Relaxed structures: Cu3P2O8

In Cu3P2O8, one P atom in 4 (site 2 of 2) was replaced by Si, Ge or Sb. All runs used one cell of 26 atoms, in which the atoms and the lattice relaxed.

Cu3P2O8 (R3), spin-polarized, not the ground state, relaxed in r2SCAN:
{"group": "R3", "cell": {"a": 7.554, "c": 9.342}, "sites": [["Cu", "9b", 0.0783, 0.6697, 0.6655], ["O", "3a", 0, 0, 0.0725], ["O", "3a", 0, 0, 0.5862], ["O", "9b", 0.0779, 0.859, 0.8099], ["O", "9b", 0.0953, 0.8718, 0.2916], ["P", "3a", 0, 0, 0.2495], ["P", "3a", 0, 0, 0.7437]]}

Cu3P2O8 (R3), spin-polarized, not the ground state, relaxed in PBEsol:
{"group": "R3", "cell": {"a": 7.555, "c": 9.331}, "sites": [["Cu", "9b", 0.0031, 0.7465, 0.0013], ["O", "3a", 0, 0, 0.4153], ["O", "3a", 0, 0, 0.9282], ["O", "9b", 0.193, 0.747, 0.8569], ["O", "9b", 0.2036, 0.7615, 0.3741], ["P", "3a", 0, 0, 0.2567], ["P", "3a", 0, 0, 0.7497]]}

Si substituting for P (site 2 of 2) in Cu3P2O8 (R3), 1 in 4, spin-polarized, not the ground state, relaxed in r2SCAN:
{"group": "R3", "cell": {"a": 7.554, "c": 18.561}, "sites": [["Cu", "9b", 0.0069, 0.2538, 0.4991], ["Cu", "9b", 0.0785, 0.4107, 0.6669], ["O", "3a", 0, 0, 0.207], ["O", "3a", 0, 0, 0.4673], ["O", "3a", 0, 0, 0.7091], ["O", "3a", 0, 0, 0.9639], ["O", "9b", 0.0814, 0.2197, 0.5963], ["O", "9b", 0.0816, 0.2201, 0.0948], ["O", "9b", 0.0913, 0.2232, 0.8537], ["O", "9b", 0.0962, 0.5264, 0.0204], ["P", "3a", 0, 0, 0.1277], ["P", "3a", 0, 0, 0.63], ["P", "3a", 0, 0, 0.8742], ["Si", "3a", 0, 0, 0.3739]]}

Si substituting for P (site 2 of 2) in Cu3P2O8 (R3), 1 in 4, spin-polarized, not the ground state, relaxed in PBEsol:
{"group": "R3", "cell": {"a": 7.555, "c": 18.52}, "sites": [["Cu", "9b", 0.0075, 0.2524, 0.499], ["Cu", "9b", 0.08, 0.4123, 0.667], ["O", "3a", 0, 0, 0.2081], ["O", "3a", 0, 0, 0.4677], ["O", "3a", 0, 0, 0.7099], ["O", "3a", 0, 0, 0.9643], ["O", "9b", 0.0832, 0.2215, 0.5962], ["O", "9b", 0.0837, 0.2218, 0.0949], ["O", "9b", 0.0905, 0.2243, 0.8529], ["O", "9b", 0.0943, 0.5249, 0.0205], ["P", "3a", 0, 0, 0.1282], ["P", "3a", 0, 0, 0.6301], ["P", "3a", 0, 0, 0.8737], ["Si", "3a", 0, 0, 0.3732]]}

Ge substituting for P (site 2 of 2) in Cu3P2O8 (R3), 1 in 4, spin-polarized, not the ground state, relaxed in r2SCAN:
{"group": "R3", "cell": {"a": 7.95, "c": 16.632}, "sites": [["Cu", "9b", 0.0196, 0.2517, 0.994], ["Cu", "9b", 0.1532, 0.4085, 0.1843], ["Ge", "3a", 0, 0, 0.6575], ["O", "3a", 0, 0, 0.0365], ["O", "3a", 0, 0, 0.2832], ["O", "3a", 0, 0, 0.5341], ["O", "3a", 0, 0, 0.7684], ["O", "9b", 0.1656, 0.4164, 0.3032], ["O", "9b", 0.1751, 0.461, 0.8221], ["O", "9b", 0.2098, 0.4516, 0.0708], ["O", "9b", 0.2101, 0.1018, 0.8945], ["P", "3a", 0, 0, 0.1349], ["P", "3a", 0, 0, 0.3712], ["P", "3a", 0, 0, 0.8611]]}

Ge substituting for P (site 2 of 2) in Cu3P2O8 (R3), 1 in 4, spin-polarized, not the ground state, relaxed in PBEsol (doubtful):
{"group": "R3", "cell": {"a": 7.973, "c": 16.589}, "sites": [["Cu", "9b", 0.0151, 0.2479, 0.995], ["Cu", "9b", 0.1529, 0.4092, 0.1845], ["Ge", "3a", 0, 0, 0.658], ["O", "3a", 0, 0, 0.0364], ["O", "3a", 0, 0, 0.2825], ["O", "3a", 0, 0, 0.5305], ["O", "3a", 0, 0, 0.7689], ["O", "9b", 0.1648, 0.4174, 0.3014], ["O", "9b", 0.1742, 0.4595, 0.8221], ["O", "9b", 0.2051, 0.4512, 0.0708], ["O", "9b", 0.211, 0.1048, 0.8953], ["P", "3a", 0, 0, 0.1364], ["P", "3a", 0, 0, 0.3712], ["P", "3a", 0, 0, 0.8624]]}

Sb substituting for P (site 2 of 2) in Cu3P2O8 (R3), 1 in 4, spin-polarized, not the ground state, relaxed in r2SCAN:
{"group": "R3", "cell": {"a": 8.002, "c": 16.969}, "sites": [["Cu", "9b", 0.0379, 0.2602, 0.994], ["Cu", "9b", 0.1465, 0.404, 0.1816], ["O", "3a", 0, 0, 0.0353], ["O", "3a", 0, 0, 0.2831], ["O", "3a", 0, 0, 0.5362], ["O", "3a", 0, 0, 0.7741], ["O", "9b", 0.1578, 0.3998, 0.3052], ["O", "9b", 0.1792, 0.4612, 0.8187], ["O", "9b", 0.2084, 0.0898, 0.8973], ["O", "9b", 0.2133, 0.0999, 0.4032], ["P", "3a", 0, 0, 0.1317], ["P", "3a", 0, 0, 0.3696], ["P", "3a", 0, 0, 0.8656], ["Sb", "3a", 0, 0, 0.6574]]}

Sb substituting for P (site 2 of 2) in Cu3P2O8 (R3), 1 in 4, spin-polarized, not the ground state, relaxed in PBEsol (doubtful):
{"group": "R3", "cell": {"a": 8.05, "c": 16.975}, "sites": [["Cu", "9b", 0.0328, 0.2559, 0.9948], ["Cu", "9b", 0.1511, 0.4065, 0.1828], ["O", "3a", 0, 0, 0.0363], ["O", "3a", 0, 0, 0.2851], ["O", "3a", 0, 0, 0.531], ["O", "3a", 0, 0, 0.7737], ["O", "9b", 0.1576, 0.4009, 0.2992], ["O", "9b", 0.1751, 0.4634, 0.821], ["O", "9b", 0.2085, 0.4533, 0.0714], ["O", "9b", 0.2091, 0.0913, 0.8966], ["P", "3a", 0, 0, 0.1333], ["P", "3a", 0, 0, 0.372], ["P", "3a", 0, 0, 0.8665], ["Sb", "3a", 0, 0, 0.6577]]}
